Relaxed structures: Pm-3m BaMoO3(100) on Fd-3m Ge(100)

1 cell of BaMoO3(100) on 1 of Ge(100), with [001] along [011]; the film is strained by −0.7% and −0.7% in the plane and +0.7% along its normal. The learned potential PET-MAD placed the film on the substrate, for up to three pairs of terminations. DFT then relaxed up to 6 Å on each side of the interface, with the rest of the substrate held and the rest of the film rigid, and the same atoms of each slab alone.

The interface (3 Ba, 16 Ge, 2 H, 3 Mo and 9 O atoms), relaxed in r2SCAN+rVV10:
33
Lattice="4.0008 0 0 0 4.0008 0 0 0 48" pbc="T T F"
H 1.194 2.016 6.583
H 2.812 2.007 6.588
Ge 0.005 2.009 7.527
Ge 0.003 0.008 8.905
Ge 2.004 0.005 10.314
Ge 2.001 2.005 11.735
Ge 0 2 13.151
Ge 0 0 14.566
Ge 2 0 15.98
Ge 2 2 17.395
Ge 0 2 18.809
Ge 0 0 20.224
Ge 2 0 21.638
Ge 2 2 23.053
Ge 0 2 24.475
Ge 0.001 4 25.895
Ge 2.001 0.001 27.336
Ge 1.997 2.001 28.706
Mo 1.995 2.001 31.219
O 1.995 0.001 31.264
O 3.996 2.001 31.339
Ba 3.996 0.001 33.165
O 1.996 2.001 33.421
Mo 1.996 2.002 35.349
O 1.996 0.001 35.386
O 3.997 2.001 35.385
O 1.998 2.004 37.387
Ba 3.995 4 37.388
Mo 1.997 2 39.432
O 3.999 2.001 39.45
O 2 4 39.45
Ba 4 0 41.386
O 1.998 1.999 41.455

The strained slab of Pm-3m BaMoO3(100) alone (3 Ba, 3 Mo and 9 O atoms), relaxed in r2SCAN+rVV10:
15
Lattice="4.0008 0 0 0 4.0008 0 0 0 24" pbc="T T F"
O 3.981 1.985 6.943
O 1.978 3.987 6.943
Mo 1.98 1.985 7.015
Ba 3.979 3.986 8.868
O 1.979 1.986 8.983
Mo 1.979 1.985 11.004
O 3.98 1.985 10.995
O 1.979 3.986 10.995
O 1.98 1.987 12.999
Ba 3.977 3.983 13
Mo 1.979 1.984 15.044
O 3.981 1.984 15.062
O 1.982 3.983 15.063
Ba 3.982 3.984 16.998
O 1.98 1.983 17.067

The interface (3 Ba, 16 Ge, 2 H, 3 Mo and 9 O atoms), relaxed in r2SCAN+rVV10:
33
Lattice="4.0008 0 0 0 4.0008 0 0 0 50.4" pbc="T T F"
H 1.194 2.016 7.481
H 2.812 2.007 7.486
Ge 0.005 2.009 8.425
Ge 0.003 0.008 9.803
Ge 2.004 0.005 11.212
Ge 2.001 2.005 12.633
Ge 0 2 14.049
Ge 0 0 15.464
Ge 2 0 16.878
Ge 2 2 18.293
Ge 0 2 19.707
Ge 0 0 21.122
Ge 2 0 22.536
Ge 2 2 23.951
Ge 4 2.001 25.386
Ge 3.996 0 26.811
Ge 1.996 4 28.253
Ge 1.989 2 29.663
Ba 3.981 1.991 32.518
O 1.977 3.991 32.868
O 1.977 1.99 34.802
Mo 1.977 3.991 34.763
O 3.977 3.99 34.794
Ba 3.977 1.99 36.778
O 1.977 3.99 36.85
Mo 1.976 3.99 38.836
O 1.978 1.989 38.854
O 3.977 3.99 38.853
Ba 3.974 1.989 40.935
O 1.978 3.987 40.88
Mo 1.976 3.993 42.82
O 1.978 1.987 42.908
O 3.976 3.99 42.906

The strained slab of Pm-3m BaMoO3(100) alone (3 Ba, 3 Mo and 9 O atoms), relaxed in r2SCAN+rVV10:
15
Lattice="4.0008 0 0 0 4.0008 0 0 0 24" pbc="T T F"
Ba 3.971 1.986 6.924
O 1.971 3.986 6.875
O 1.971 1.987 8.911
Mo 1.971 3.987 8.905
O 3.972 3.987 8.911
Ba 3.971 1.987 10.975
O 1.971 3.987 11.006
O 1.973 1.987 13.012
Mo 1.97 3.988 12.995
O 3.972 3.987 13.011
O 1.972 3.985 15.039
Ba 3.968 1.987 15.094
Mo 1.97 3.991 16.979
O 1.972 1.985 17.067
O 3.971 3.987 17.065
